Relaxed structures from a DFT study of these cases:
- Br in place of one Cu atom in the top plane of the Cu(111) surface
- Br in place of one Cu atom 2.1 Å below the Cu(111) surface
- Br in place of one Cu atom 4.1 Å below the Cu(111) surface

They can include metastable forms, forms that only their symmetry keeps from distorting, and reference structures, such as a clean host or a free molecule. Many lattices were held, and may come from another functional. Learned potentials proposed many of the starting structures, and made any amorphous part.

A slab (1 Br and 53 Cu atoms), relaxed in rev-vdW-DF2 with the first 18 atoms held:
54
Lattice="7.6515 0 0 -3.8258 6.6264 0 0 0 23.9" pbc="T T F"
Cu 0 0 5.5
Cu 2.55 0 5.5
Cu 5.101 0 5.5
Cu -1.275 2.209 5.5
Cu 1.275 2.209 5.5
Cu 3.826 2.209 5.5
Cu -2.55 4.418 5.5
Cu 0 4.418 5.5
Cu 2.55 4.418 5.5
Cu 0 1.472 7.583
Cu 2.551 1.472 7.583
Cu 5.101 1.472 7.583
Cu -1.275 3.681 7.583
Cu 1.275 3.681 7.583
Cu 3.826 3.681 7.583
Cu -2.551 5.89 7.583
Cu 0 5.89 7.583
Cu 2.55 5.89 7.583
Cu 1.276 0.739 9.667
Cu 3.824 0.74 9.67
Cu 6.379 0.74 9.671
Cu 0.005 2.946 9.673
Cu 2.547 2.945 9.673
Cu 5.102 2.947 9.659
Cu 1.276 5.149 9.67
Cu -1.274 5.154 9.669
Cu 3.827 5.154 9.669
Cu 0.001 0.005 11.758
Cu 2.554 0.004 11.757
Cu 5.102 0 11.754
Cu -1.276 2.214 11.751
Cu 1.277 2.207 11.784
Cu 3.83 2.213 11.751
Cu -2.547 4.418 11.754
Cu 0.005 4.422 11.76
Cu 2.551 4.422 11.759
Cu 5.106 1.46 13.843
Cu -1.257 3.691 13.828
Cu 3.817 3.691 13.827
Cu -2.545 5.899 13.834
Cu -0.021 1.466 13.856
Cu 2.579 1.464 13.854
Cu 1.281 3.714 13.86
Cu 0.025 5.887 13.87
Cu 2.537 5.888 13.867
Cu 3.797 0.746 15.929
Cu 6.409 0.739 15.934
Cu 1.278 0.751 15.883
Cu 0.004 2.961 15.859
Cu 2.553 2.956 15.861
Cu 5.107 2.976 15.86
Cu -1.282 5.157 15.871
Cu 3.843 5.153 15.869
Br 1.264 6.456 17.761

A slab (1 Br and 53 Cu atoms), relaxed in rev-vdW-DF2 with the first 18 atoms held:
54
Lattice="7.6515 0 0 -3.8258 6.6264 0 0 0 23.9" pbc="T T F"
Cu 0 0 5.5
Cu 2.55 0 5.5
Cu 5.101 0 5.5
Cu -1.275 2.209 5.5
Cu 1.275 2.209 5.5
Cu 3.826 2.209 5.5
Cu -2.55 4.418 5.5
Cu 0 4.418 5.5
Cu 2.55 4.418 5.5
Cu 0 1.472 7.583
Cu 2.551 1.472 7.583
Cu 5.101 1.472 7.583
Cu -1.275 3.681 7.583
Cu 1.275 3.681 7.583
Cu 3.826 3.681 7.583
Cu -2.551 5.89 7.583
Cu 0 5.89 7.583
Cu 2.55 5.89 7.583
Cu 1.274 0.737 9.675
Cu 3.829 0.738 9.675
Cu 6.376 0.739 9.676
Cu -0.003 2.943 9.676
Cu 2.551 2.946 9.672
Cu 5.105 2.942 9.671
Cu -1.275 5.15 9.675
Cu 1.277 5.152 9.67
Cu 3.825 5.152 9.672
Cu -1.272 2.207 11.791
Cu 1.279 2.212 11.769
Cu 3.826 2.209 11.758
Cu 0.006 4.419 11.768
Cu 2.547 4.419 11.77
Cu 5.101 4.416 11.758
Cu -1.271 6.624 11.763
Cu 1.275 6.62 11.767
Cu 3.826 6.623 11.768
Cu 3.821 3.683 13.832
Cu 0.028 1.456 13.858
Cu 2.556 1.458 13.859
Cu 5.085 1.452 13.851
Cu -1.267 3.704 13.851
Cu 1.27 3.707 13.877
Cu -2.536 5.891 13.858
Cu 0.014 5.881 13.895
Cu 2.527 5.882 13.875
Cu 6.39 0.742 15.875
Cu 3.88 0.761 15.927
Cu 0 2.925 15.875
Cu 5.096 2.944 15.882
Cu 2.546 2.969 15.86
Cu -1.273 5.088 15.927
Cu 3.803 5.143 15.859
Cu 1.257 0.745 15.959
Br -1.097 6.519 17.934

A slab (1 Br and 53 Cu atoms), relaxed in rev-vdW-DF2 with the first 18 atoms held:
54
Lattice="7.6515 0 0 -3.8258 6.6264 0 0 0 23.9" pbc="T T F"
Cu 0 0 5.5
Cu 2.55 0 5.5
Cu 5.101 0 5.5
Cu -1.275 2.209 5.5
Cu 1.275 2.209 5.5
Cu 3.826 2.209 5.5
Cu -2.55 4.418 5.5
Cu 0 4.418 5.5
Cu 2.55 4.418 5.5
Cu 0 1.472 7.583
Cu 2.551 1.472 7.583
Cu 5.101 1.472 7.583
Cu -1.275 3.681 7.583
Cu 1.275 3.681 7.583
Cu 3.826 3.681 7.583
Cu -2.551 5.89 7.583
Cu 0 5.89 7.583
Cu 2.55 5.89 7.583
Cu 1.266 0.741 9.659
Cu 3.826 0.74 9.662
Cu 6.385 0.741 9.659
Cu 0 2.934 9.659
Cu 2.552 2.945 9.676
Cu 5.099 2.945 9.676
Cu -1.279 5.151 9.662
Cu 1.278 5.151 9.662
Cu 3.826 5.151 9.676
Cu 2.508 0.023 11.689
Cu 5.143 0.023 11.689
Cu 0 4.37 11.689
Cu 1.276 2.209 11.777
Cu 3.825 2.215 11.768
Cu 6.375 2.209 11.777
Cu 2.555 4.413 11.768
Cu 5.095 4.413 11.768
Cu 3.825 6.625 11.777
Cu -0.001 1.474 13.899
Cu 2.523 1.525 13.891
Cu 5.126 1.525 13.891
Cu -1.308 3.635 13.891
Cu 1.306 3.635 13.892
Cu 3.825 3.682 13.883
Cu -2.609 5.888 13.892
Br -0.001 5.892 13.899
Cu 2.607 5.888 13.892
Cu 1.288 0.731 15.972
Cu 6.36 0.731 15.972
Cu 2.548 2.947 15.972
Cu 5.101 2.947 15.972
Cu -0.001 2.965 15.973
Cu 3.824 5.157 15.972
Cu 3.824 0.791 16.185
Cu -1.322 5.131 16.187
Cu 1.319 5.131 16.187

A slab (1 Br and 53 Cu atoms), relaxed in rev-vdW-DF2 with the first 18 atoms held:
54
Lattice="7.6515 0 0 -3.8258 6.6264 0 0 0 23.9" pbc="T T F"
Cu 0 0 5.5
Cu 2.55 0 5.5
Cu 5.101 0 5.5
Cu -1.275 2.209 5.5
Cu 1.275 2.209 5.5
Cu 3.826 2.209 5.5
Cu -2.55 4.418 5.5
Cu 0 4.418 5.5
Cu 2.55 4.418 5.5
Cu 0 1.472 7.583
Cu 2.551 1.472 7.583
Cu 5.101 1.472 7.583
Cu -1.275 3.681 7.583
Cu 1.275 3.681 7.583
Cu 3.826 3.681 7.583
Cu -2.551 5.89 7.583
Cu 0 5.89 7.583
Cu 2.55 5.89 7.583
Cu 0 2.891 9.613
Cu -1.323 5.182 9.613
Cu 1.323 5.182 9.613
Cu 1.276 0.738 9.697
Cu 3.826 0.746 9.688
Cu 6.376 0.738 9.697
Cu 2.558 2.942 9.689
Cu 5.094 2.942 9.688
Cu 3.826 5.154 9.697
Cu 0.001 0.002 11.819
Cu 2.52 0.058 11.813
Cu 5.133 0.058 11.813
Cu 1.309 2.156 11.813
Cu 3.826 2.21 11.812
Cu 6.343 2.155 11.813
Br 0 4.418 11.787
Cu 2.615 4.418 11.813
Cu 5.037 4.418 11.813
Cu 0.001 1.472 13.932
Cu 2.552 1.475 13.936
Cu 5.101 1.475 13.936
Cu 3.827 3.682 13.936
Cu -2.552 5.893 13.932
Cu 2.553 5.893 13.932
Cu -1.317 3.658 14.023
Cu 1.32 3.658 14.023
Cu 0.001 5.942 14.023
Cu 1.277 0.738 16.001
Cu 6.377 0.738 16.001
Cu 3.826 0.751 16.045
Cu 0.001 2.941 16.02
Cu 2.563 2.939 16.045
Cu 5.091 2.94 16.045
Cu -1.279 5.158 16.02
Cu 1.28 5.158 16.02
Cu 3.827 5.155 16
